Relaxed crystal structures

Ti16Ge4CN7 (Pm), no spin, relaxed in r2SCAN:
{"group": "Pm", "cell": {"a": 10.228, "b": 3.177, "c": 10.664, "beta": 90.08}, "sites": [["Ti", "1a", 0, 0, 0], ["Ti", "1a", 0.0003, 0, 0.5013], ["Ti", "1a", 0.259, 0, 0.1038], ["Ti", "1a", 0.2587, 0, 0.3962], ["Ti", "1a", 0.4144, 0, 0.7504], ["Ti", "1a", 0.582, 0, 0.2478], ["Ti", "1a", 0.7411, 0, 0.6068], ["Ti", "1a", 0.7407, 0, 0.8956], ["Ti", "1b", 0.0841, 0.5, 0.2495], ["Ti", "1b", 0.2385, 0.5, 0.6044], ["Ti", "1b", 0.2398, 0.5, 0.8962], ["Ti", "1b", 0.4995, 0.5, 0.5004], ["Ti", "1b", 0.4996, 0.5, 0.999], ["Ti", "1b", 0.7596, 0.5, 0.103], ["Ti", "1b", 0.7611, 0.5, 0.3954], ["Ti", "1b", 0.9176, 0.5, 0.751], ["Ge", "1a", 0.1087, 0, 0.7502], ["Ge", "1a", 0.8915, 0, 0.249], ["Ge", "1b", 0.3895, 0.5, 0.2501], ["Ge", "1b", 0.6069, 0.5, 0.7508], ["C", "1a", 0.6338, 0, 0.4399], ["N", "1a", 0.3634, 0, 0.5621], ["N", "1a", 0.3652, 0, 0.9388], ["N", "1a", 0.6342, 0, 0.06], ["N", "1b", 0.1334, 0.5, 0.4385], ["N", "1b", 0.1338, 0.5, 0.0611], ["N", "1b", 0.8656, 0.5, 0.562], ["N", "1b", 0.8659, 0.5, 0.9385]]}

Ti16Ge4BN7 (Pm), no spin, relaxed in r2SCAN:
{"group": "Pm", "cell": {"a": 10.256, "b": 3.179, "c": 10.727, "beta": 90.3}, "sites": [["Ti", "1a", 0, 0, 0], ["Ti", "1a", 0.0001, 0, 0.5026], ["Ti", "1a", 0.2573, 0, 0.3965], ["Ti", "1a", 0.259, 0, 0.1036], ["Ti", "1a", 0.411, 0, 0.7515], ["Ti", "1a", 0.5811, 0, 0.2422], ["Ti", "1a", 0.7405, 0, 0.8943], ["Ti", "1a", 0.7435, 0, 0.6103], ["Ti", "1b", 0.0847, 0.5, 0.2485], ["Ti", "1b", 0.2348, 0.5, 0.6047], ["Ti", "1b", 0.2388, 0.5, 0.8974], ["Ti", "1b", 0.4941, 0.5, 0.5048], ["Ti", "1b", 0.4991, 0.5, 0.9975], ["Ti", "1b", 0.7608, 0.5, 0.1006], ["Ti", "1b", 0.7663, 0.5, 0.3952], ["Ti", "1b", 0.9198, 0.5, 0.7525], ["Ge", "1a", 0.1096, 0, 0.7509], ["Ge", "1a", 0.8912, 0, 0.2477], ["Ge", "1b", 0.3878, 0.5, 0.2512], ["Ge", "1b", 0.6042, 0.5, 0.7507], ["B", "1a", 0.6317, 0, 0.4405], ["N", "1a", 0.3603, 0, 0.5632], ["N", "1a", 0.3643, 0, 0.9392], ["N", "1a", 0.6346, 0, 0.0575], ["N", "1b", 0.1322, 0.5, 0.438], ["N", "1b", 0.1338, 0.5, 0.0613], ["N", "1b", 0.866, 0.5, 0.9374], ["N", "1b", 0.8665, 0.5, 0.5635]]}
